Relaxed point defects in Zr24RhO47 (P1)

Each is one defect in a periodic cell, named by the atoms that it adds and removes. Nearby atoms may have rearranged, and its site needn't be the most stable one. Unless it was free, the lattice is the bulk crystal's, which may come from another functional.

One O vacancy (O93Rh2Zr48), relaxed in PBEsol:
143
Lattice="0.0244 10.4412 0.0056 -10.309 5.2162 -0.004 -2.6902 20.8977 15.6597" pbc="T T T"
O -2.266 1.462 0.034
O -7.642 6.606 0.016
O -2.268 6.684 0.058
O -7.54 11.867 0.097
O -0.522 4.436 0.819
O -0.495 9.627 0.82
Zr -3.735 5.445 1.035
Zr -3.747 10.725 1.041
Zr -9.033 10.669 1.09
Zr -9.089 15.873 1.107
Zr -1.653 2.885 1.504
Zr -1.65 8.103 1.526
Zr -7.125 7.901 1.553
Zr -6.912 13.288 1.566
Rh -5.87 9.946 1.708
O -5.067 12.406 1.688
O -10.269 12.198 1.805
O -10.255 17.448 1.788
Rh -5.758 15.87 2.198
O -3.177 9.212 2.524
O -3.178 14.414 2.5
O -8.587 9.181 2.574
O -8.528 14.389 2.564
O -2.883 6.579 2.654
O -7.958 11.759 2.734
O -2.777 11.76 2.711
O -8.117 16.917 2.83
O -6.148 13.962 3.445
O -6.25 8.608 3.539
O -0.954 8.719 3.479
O -0.982 13.944 3.485
Zr -4.415 7.721 3.678
Zr -9.571 12.837 3.728
Zr -4.376 12.875 3.664
Zr -9.598 18.097 3.784
Zr -2.165 10.258 4.14
Zr -2.182 15.488 4.127
Zr -7.362 10.243 4.16
Zr -7.45 15.46 4.229
O -5.617 16.56 4.322
O -10.783 11.319 4.408
O -5.604 11.355 4.38
O -10.754 16.533 4.436
O -3.791 9.153 5.1
O -3.773 14.372 5.086
O -8.963 14.321 5.19
O -8.921 19.57 5.183
O -3.283 11.842 5.312
O -3.302 17.07 5.292
O -8.456 11.806 5.351
O -8.457 17.027 5.406
O -1.486 9.64 6.087
O -6.61 14.846 6.073
O -1.472 14.868 6.062
O -6.588 20.085 6.083
Zr -4.876 10.73 6.304
Zr -4.866 15.931 6.292
Zr -10.027 21.149 6.34
Zr -10.054 15.93 6.375
Zr -2.648 13.328 6.736
Zr -7.816 13.309 6.783
Zr -2.635 18.538 6.75
Zr -7.787 18.551 6.775
O -6.067 12.249 7.01
O -11.211 17.484 7.014
O -6.045 17.462 6.994
O -11.201 22.689 7.017
O -4.224 14.455 7.704
O -4.205 19.67 7.721
O -9.375 19.674 7.761
O -9.365 24.89 7.778
O -3.728 16.975 7.92
O -3.717 22.204 7.928
O -8.903 16.983 7.979
O -8.887 22.203 7.963
O -1.917 13.952 8.67
O -7.047 19.179 8.68
O -1.904 19.162 8.681
O -7.041 24.401 8.688
Zr -10.475 18.107 8.949
Zr -5.301 18.102 8.922
Zr -5.294 23.326 8.924
Zr -10.465 23.321 8.954
Zr -3.077 15.497 9.349
Zr -3.069 20.715 9.349
Zr -8.235 20.715 9.376
Zr -8.224 25.936 9.389
O -6.502 16.576 9.616
O -11.638 21.776 9.613
O -6.492 21.797 9.617
O -11.624 26.991 9.602
O -4.655 19.6 10.328
O -4.642 24.824 10.323
O -9.813 19.597 10.353
O -9.807 24.812 10.371
O -4.175 17.071 10.53
O -4.168 22.29 10.525
O -9.329 22.293 10.573
O -9.323 27.512 10.575
O -7.502 20.106 11.298
O -2.339 20.099 11.275
O -7.499 25.332 11.317
O -2.329 25.323 11.281
Zr -5.755 21.177 11.528
Zr -10.897 26.38 11.547
Zr -5.742 26.4 11.54
Zr -10.904 21.161 11.555
Zr -3.514 18.555 11.95
Zr -3.523 23.781 11.937
Zr -8.69 23.785 12.007
Zr -8.667 29.004 11.988
O -12.075 22.705 12.213
O -6.933 22.739 12.217
O -12.08 27.925 12.189
O -6.912 27.944 12.232
O -5.094 19.675 12.928
O -5.091 24.906 12.927
O -10.256 24.922 12.979
O -10.248 30.117 12.955
O -4.611 22.206 13.108
O -4.589 27.435 13.133
O -9.76 22.223 13.177
O -9.742 27.441 13.165
O -2.772 19.177 13.873
O -2.796 24.394 13.863
O -7.928 29.606 13.935
O -7.959 24.409 14.001
Zr -6.183 23.34 14.129
Zr -11.362 28.563 14.11
Zr -6.158 28.575 14.143
Zr -11.3 33.78 14.147
Zr -3.937 20.734 14.52
Zr -3.907 25.962 14.537
Zr -9.092 26.033 14.624
Zr -9.049 31.172 14.631
O -12.536 26.99 14.798
O -7.291 26.984 14.835
O -12.488 32.224 14.81
O -7.269 32.188 14.786
O -5.512 24.832 15.528
O -5.48 30.076 15.547
O -10.728 30.009 15.553
O -10.576 35.257 15.607
